Relaxed point defects in Nd4PdO7 (P-1)

Each is one defect in a periodic cell, named by the atoms that it adds and removes. Nearby atoms may have rearranged, and its site needn't be the most stable one. Unless it was free, the lattice is the bulk crystal's, which may come from another functional.

Pd in place of one O atom (Nd24O41Pd7, charge +4), loosely relaxed in r2SCAN:
72
Lattice="6.1837 -7.2951 -0.0205 5.2962 4.7327 -7.0923 9.4531 2.4701 7.1409" pbc="T T T"
Pd 11.47 -2.564 -7.096
O 9.995 -1.327 -6.483
Nd 10.805 0.692 -5.531
O 12.361 -2.419 -5.245
Nd 7.075 2.52 -5.197
O 8.603 0.708 -4.98
Nd 9.936 -2.865 -4.397
O 4.755 2.34 -4.258
O 14.746 -1.681 -3.742
O 7.747 -1.805 -3.599
Pd 12.761 -1.247 -3.609
O 10.774 -0.757 -3.46
O 7.398 2.408 -2.819
Nd 8.444 0.363 -2.69
Nd 15.548 0.386 -2.718
O 10.603 4.058 -2.107
O 9.9 -3.265 -1.949
O 13.119 -0.14 -1.916
Nd 5.186 2.067 -1.948
Nd 12.114 2.247 -1.932
O 6.09 -0.246 -1.84
Nd 7.525 -3.098 -1.56
Nd 8.364 4.177 -1.552
O 3.221 0.941 -1.346
O 10.128 1.16 -1.326
O 17.162 1.057 -1.236
Nd 11.034 -1.081 -1.15
Nd 3.999 -1.47 -1.042
Nd 11.743 5.847 -0.976
O 15.504 -1.121 -0.669
O 5.407 -3.309 -0.619
O 13.067 3.903 -0.593
O 12.132 -3.196 -0.492
O 8.617 -1.066 -0.454
Pd 13.912 -0.104 -0.014
Pd 6.968 0.032 0.015
Pd 10.189 -3.49 0.084
O 8.219 -3.872 0.639
O 12.116 0.649 0.606
O 5.392 1.203 0.595
O 8.66 3.414 0.61
O 15.575 3.193 0.73
Nd 2.884 1.129 0.881
Nd 16.965 1.32 1.029
Nd 9.913 1.546 0.973
O 3.776 -1.117 1.245
O 17.767 -1.083 1.276
Nd 12.767 -4.206 1.617
Nd 13.36 3.117 1.588
O 14.857 0.118 1.827
O 7.916 0.337 1.785
Nd 15.827 -2.175 1.98
O 10.556 -3.439 2.072
Nd 8.657 -1.942 2.074
O 11.062 3.185 2.13
Nd 5.37 -0.252 2.695
O 6.53 -2.292 2.813
Nd 12.466 -0.401 2.802
O 13.564 -2.409 2.897
O 10.171 0.509 3.335
Pd 8.237 1.198 3.585
Pd 15.21 1.16 3.561
O 13.241 1.643 3.598
O 6.277 1.796 3.662
O 9.082 -2.361 4.303
O 16.195 -2.443 4.328
Nd 10.965 2.748 4.418
O 12.37 -0.783 5.066
Nd 13.877 -2.649 5.249
O 8.571 2.27 5.307
Nd 10.064 -0.733 5.664
O 10.975 1.284 6.587

Pd in place of one O atom (Nd24O41Pd7, charge -2), loosely relaxed in r2SCAN:
72
Lattice="6.1837 -7.2951 -0.0205 5.2962 4.7327 -7.0923 9.4531 2.4701 7.1409" pbc="T T T"
Pd 11.532 -2.444 -6.941
O 9.977 -1.274 -6.365
Nd 10.801 0.761 -5.569
Nd 7.1 2.529 -5.19
O 12.494 -2.43 -5.131
O 8.546 0.688 -4.938
Nd 9.954 -2.839 -4.404
O 4.826 2.404 -4.259
O 11.82 2.361 -4.208
O 7.658 -1.833 -3.636
O 14.709 -1.843 -3.589
Pd 12.741 -1.289 -3.507
O 10.762 -0.75 -3.476
O 7.448 2.356 -2.823
Nd 15.536 0.252 -2.672
Nd 8.437 0.268 -2.643
O 5.868 -0.121 -2.201
O 9.885 -3.277 -2.126
O 10.657 3.96 -2.038
Nd 12.164 2.145 -1.896
Nd 5.159 2.181 -1.878
O 13.001 -0.182 -1.824
Nd 7.588 -3.283 -1.542
Nd 8.357 4.04 -1.493
O 3.116 1.125 -1.278
O 10.163 1.033 -1.244
O 17.152 1.027 -1.195
Nd 3.988 -1.383 -1.08
Nd 10.922 -1.434 -1.022
Nd 11.782 5.823 -0.987
O 5.322 -3.292 -0.714
O 8.49 -1.334 -0.685
O 12.316 -3.32 -0.616
O 15.482 -1.259 -0.637
O 13.123 3.936 -0.63
Pd 6.761 -0.255 -0.255
Pd 13.96 -0.071 -0.034
O 5.333 1.131 0.485
O 12.486 1.169 0.589
O 7.786 -4.068 0.678
O 15.608 3.22 0.679
O 8.679 3.298 0.673
Nd 9.166 -5.936 0.998
Nd 10.126 1.48 1.029
Nd 16.972 1.332 1.071
O 3.819 -1.188 1.239
O 10.705 -1.053 1.248
O 17.76 -1.111 1.261
Nd 12.64 -4.298 1.537
Nd 13.377 3.18 1.578
O 14.879 0.018 1.749
Pd 7.842 0.261 1.772
Nd 8.824 -2.328 1.906
Nd 15.763 -2.226 1.913
O 10.299 -4.12 2.09
O 11.113 3.284 2.151
Nd 12.395 -0.397 2.688
O 13.443 -2.459 2.84
Nd 5.346 -0.35 2.774
Pd 15.091 1.174 3.42
O 10.296 0.726 3.539
O 13.131 1.709 3.545
O 6.212 1.788 3.737
Pd 8.325 1.36 3.807
O 16.061 -2.452 4.234
O 9.174 -2.436 4.259
Nd 10.939 2.8 4.46
O 12.349 -0.752 5.007
Nd 13.815 -2.619 5.185
Nd 10.06 -0.682 5.575
O 8.574 2.484 5.61
O 10.971 1.309 6.606

Pd in place of one O atom (Nd24O41Pd7, charge +3, atomic moments summing to 0.9 μB), loosely relaxed in r2SCAN:
72
Lattice="6.1837 -7.2951 -0.0205 5.2962 4.7327 -7.0923 9.4531 2.4701 7.1409" pbc="T T T"
O 9.99 -1.335 -6.488
Nd 10.809 0.698 -5.505
O 12.327 -2.461 -5.218
Nd 7.077 2.46 -5.183
O 8.601 0.658 -4.952
Nd 9.953 -2.864 -4.382
O 11.782 2.442 -4.259
O 4.794 2.364 -4.25
O 14.72 -1.732 -3.722
O 7.718 -1.863 -3.561
Pd 12.735 -1.27 -3.583
O 10.768 -0.746 -3.479
O 7.433 2.327 -2.812
Nd 15.515 0.241 -2.57
Nd 8.472 0.274 -2.645
O 10.606 3.995 -2.075
O 9.931 -3.224 -2.001
Nd 5.166 2.066 -1.977
O 13.084 -0.19 -1.852
Nd 12.138 2.168 -1.925
O 5.998 -0.229 -1.838
Nd 7.586 -3.215 -1.526
Nd 8.357 4.06 -1.523
O 3.185 0.962 -1.352
O 10.177 1.034 -1.248
O 17.138 1.015 -1.186
Nd 3.99 -1.516 -1.078
Nd 11.035 -1.242 -1.038
Nd 11.751 5.785 -0.958
O 13.123 3.904 -0.676
O 5.414 -3.336 -0.628
O 15.467 -1.231 -0.615
O 12.229 -3.374 -0.516
O 8.376 -1.142 -0.534
Pd 6.845 0.043 0.007
Pd 13.966 -0.045 0.018
Pd 14.717 7.173 0.076
Pd 10.256 -3.665 0.22
O 12.423 1.115 0.585
O 8.705 3.28 0.633
O 5.28 1.237 0.674
O 15.595 3.162 0.719
O 8.255 -3.946 0.793
Nd 2.825 1.02 0.864
Nd 10.042 1.401 1.043
Nd 16.978 1.3 1.081
O 3.787 -1.182 1.238
O 10.75 -1.132 1.269
O 17.778 -1.143 1.279
Nd 12.876 -4.289 1.562
Nd 13.349 3.121 1.553
O 7.838 0.404 1.783
O 14.889 0.077 1.854
Nd 15.827 -2.227 1.976
Nd 8.656 -1.863 1.964
O 11.068 3.179 2.151
Nd 12.448 -0.441 2.702
Nd 5.344 -0.283 2.725
O 13.515 -2.483 2.853
O 10.096 0.623 3.512
Pd 15.187 1.146 3.575
Pd 8.17 1.242 3.626
O 13.223 1.661 3.598
O 6.174 1.817 3.67
O 9.208 -2.475 4.159
O 16.137 -2.481 4.313
Nd 10.954 2.726 4.42
O 12.374 -0.817 5.005
Nd 13.854 -2.662 5.243
O 8.506 2.282 5.342
Nd 10.091 -0.797 5.614
O 10.97 1.249 6.609

Pd in place of one Nd atom (Nd23O42Pd7, charge -1), loosely relaxed in r2SCAN:
72
Lattice="6.1837 -7.2951 -0.0205 5.2962 4.7327 -7.0923 9.4531 2.4701 7.1409" pbc="T T T"
O 10.005 -1.289 -6.56
Nd 10.72 0.861 -5.578
O 12.288 -2.547 -5.189
Nd 7.116 2.515 -5.174
O 8.491 0.528 -4.93
Nd 9.998 -2.809 -4.46
O 4.793 2.367 -4.236
O 11.839 2.44 -4.246
O 7.638 -1.906 -3.564
Pd 12.76 -1.33 -3.63
O 14.691 -2.001 -3.525
O 10.789 -0.691 -3.538
O 7.427 2.258 -2.815
Nd 8.464 0.198 -2.655
Nd 15.437 0.184 -2.681
O 9.94 -3.174 -2.168
O 10.694 4.017 -2.096
Nd 5.138 2.207 -1.918
Nd 12.134 2.155 -1.932
O 5.978 -0.177 -1.825
O 13.057 -0.223 -1.849
Nd 7.68 -3.402 -1.525
Nd 8.407 3.949 -1.505
O 17.093 1.016 -1.229
O 10.126 1.057 -1.241
O 3.062 1.224 -1.202
Nd 11.023 -1.413 -1.063
Nd 11.766 5.823 -1.005
Nd 3.968 -1.393 -0.95
O 5.414 -3.281 -0.763
O 12.348 -3.312 -0.673
O 13.12 3.939 -0.65
O 8.409 -1.27 -0.562
O 15.455 -1.303 -0.547
Pd 13.947 -0.065 0.019
Pd 0.051 0.013 0.026
Pd 6.908 -0.037 -0.002
Pd 9.625 -5.171 0.588
O 5.366 1.2 0.626
O 12.442 1.159 0.605
O 7.918 -4.056 0.702
O 8.61 3.222 0.738
O 15.574 3.183 0.732
Nd 9.981 1.345 1.044
Nd 16.917 1.266 1.066
O 10.794 -1.124 1.236
O 4.078 -1.722 1.311
O 17.765 -1.162 1.254
Nd 12.556 -4.087 1.538
Nd 13.318 3.18 1.569
O 7.907 0.188 1.8
Nd 15.775 -2.267 1.934
Nd 8.778 -2.189 1.925
O 14.849 0.092 1.88
O 10.253 -4.051 2.16
O 11.039 3.16 2.163
Nd 12.424 -0.355 2.728
Nd 5.292 -0.273 2.669
O 13.477 -2.401 2.859
O 10.168 0.633 3.529
Pd 8.199 1.214 3.563
Pd 15.147 1.174 3.619
O 6.24 1.796 3.62
O 13.182 1.77 3.67
O 9.134 -2.46 4.282
O 16.083 -2.53 4.27
Nd 10.964 2.739 4.475
O 12.381 -0.748 5.039
Nd 13.832 -2.63 5.236
O 8.544 2.284 5.299
Nd 10.089 -0.795 5.623
O 11.006 1.208 6.614

One interstitial Pd atom (Nd48O84Pd13, charge +2), relaxed in r2SCAN:
145
Lattice="-3.7083 9.7959 7.152 -13.9554 0.0615 -0.0187 4.1569 -2.2626 14.2332" pbc="T T T"
Nd -10.982 1.186 1.014
Nd -3.94 1.396 1.024
O -13.052 0.202 1.834
O -6.023 0.219 1.837
Nd -8.495 -0.324 2.71
Nd -1.52 -0.3 2.699
O -3.764 0.736 3.512
O -10.732 0.756 3.477
Pd -12.706 1.317 3.538
Pd -5.725 1.265 3.585
O -7.713 1.795 3.646
O -0.707 1.822 3.612
O -10.994 4.895 4.253
O -4.049 4.862 4.268
Nd -2.977 2.831 4.44
Nd -9.94 2.853 4.395
O -8.569 -0.689 5.007
O -1.582 -0.668 4.997
O -14.771 6.594 4.981
O -7.774 6.584 4.995
Nd -13.299 4.741 5.196
Nd -6.32 4.726 5.204
O -12.39 2.4 5.252
O -5.433 2.356 5.299
Nd -10.85 -0.671 5.583
Nd -3.872 -0.699 5.596
Nd -3.097 6.542 5.607
Nd -10.049 6.576 5.616
O -8.327 3.646 5.848
O -1.336 3.61 5.873
Nd -7.499 1.141 6.105
Nd -0.513 1.138 6.099
Nd -13.697 8.367 6.085
Nd -6.701 8.394 6.112
O -6.129 -0.726 6.423
O 0.859 -0.726 6.444
O -12.316 6.518 6.427
O -9.957 1.36 6.504
O -5.345 6.52 6.452
O -2.989 1.323 6.553
O -16.166 8.609 6.582
O -9.151 8.584 6.564
Pd -4.511 2.524 7.139
Pd -11.471 2.569 7.097
Pd -10.672 9.775 7.171
Pd -3.717 9.783 7.153
O -6.024 3.733 7.735
O -12.993 3.771 7.683
O -9.852 5.82 7.812
O -2.885 5.759 7.811
Nd -8.482 3.952 8.132
Nd -1.513 3.895 8.155
O -7.654 1.446 8.39
O -0.69 1.422 8.381
O -13.857 8.681 8.396
O -6.862 8.734 8.392
Nd -12.108 5.791 8.64
Nd -5.132 5.764 8.654
O -10.549 2.738 8.938
Nd -9.661 0.368 9.032
Nd -2.683 0.353 9.04
O -3.592 2.693 8.984
Nd -15.873 7.595 9.041
Nd -8.87 7.63 9.04
O -14.399 5.762 9.237
O -7.412 5.782 9.229
Nd -6.042 2.241 9.842
Nd -13.005 2.262 9.797
O -11.933 0.231 9.968
O -4.988 0.198 9.984
O -4.179 7.447 9.995
O -11.141 7.459 9.988
O -1.318 3.21 10.641
O -8.268 3.297 10.591
Pd -10.257 3.828 10.652
Pd -3.276 3.776 10.697
O -12.217 4.357 10.725
O -5.249 4.337 10.759
O -2.372 0.087 11.424
O -9.322 0.176 11.397
O -8.549 7.431 11.399
O -1.555 7.381 11.41
Nd -7.487 5.417 11.526
Nd -0.505 5.332 11.555
O 0.827 1.786 12.136
Nd -4.615 -0.23 12.23
O -6.143 1.794 12.244
Nd 2.334 -0.073 12.329
Nd -10.82 7.259 12.348
Nd -3.816 7.295 12.346
O -9.959 4.875 12.399
O -2.928 4.892 12.4
Nd -8.541 2.01 12.627
Nd -1.401 1.803 12.697
O -6.582 -1.284 12.975
O 0.36 -1.171 12.985
O -12.828 6.155 12.996
O -5.832 6.21 12.991
Nd -12.042 3.697 13.211
Nd -4.999 3.909 13.221
O -10.659 1.806 13.581
O -7.49 3.953 13.602
O -3.921 1.682 13.697
O -0.534 3.798 13.673
Pd -5.91 1.417 14.236
Pd -9.019 5.116 14.218
Pd -2.017 5.045 14.252
O 2.666 -1.027 14.815
O -7.899 1.151 14.773
O -10.54 6.307 14.824
O -3.524 6.28 14.804
O -4.336 -1.121 14.868
O -1.164 1.025 14.887
O -14.345 8.37 14.936
O -7.374 8.372 14.961
Nd -12.989 6.496 15.275
Nd -5.993 6.523 15.303
O -12.182 4 15.484
O -5.243 4.116 15.494
Nd -3.282 0.82 15.843
Nd -10.427 1.031 15.773
Nd -9.641 8.314 15.772
Nd -2.638 8.287 15.799
O -1.095 5.196 16.094
O -8.09 5.313 16.052
O -5.679 1.04 16.228
Nd -0.203 2.842 16.159
Nd -7.209 3.062 16.24
O 1.303 0.983 16.353
O -11.916 8.306 16.392
O -4.919 8.295 16.407
Nd -3.538 4.729 16.937
Nd -10.551 4.787 16.926
O -9.452 2.745 17.046
O -2.501 2.656 17.072
O -12.777 5.794 17.753
O -5.808 5.751 17.76
Pd -7.767 6.315 17.811
Pd -0.789 6.283 17.819
O -2.757 6.832 17.867
O -9.725 6.877 17.861
Nd -4.982 7.841 18.696
Nd -11.995 7.898 18.683
O -0.482 7.369 19.545
O -7.444 7.316 19.57
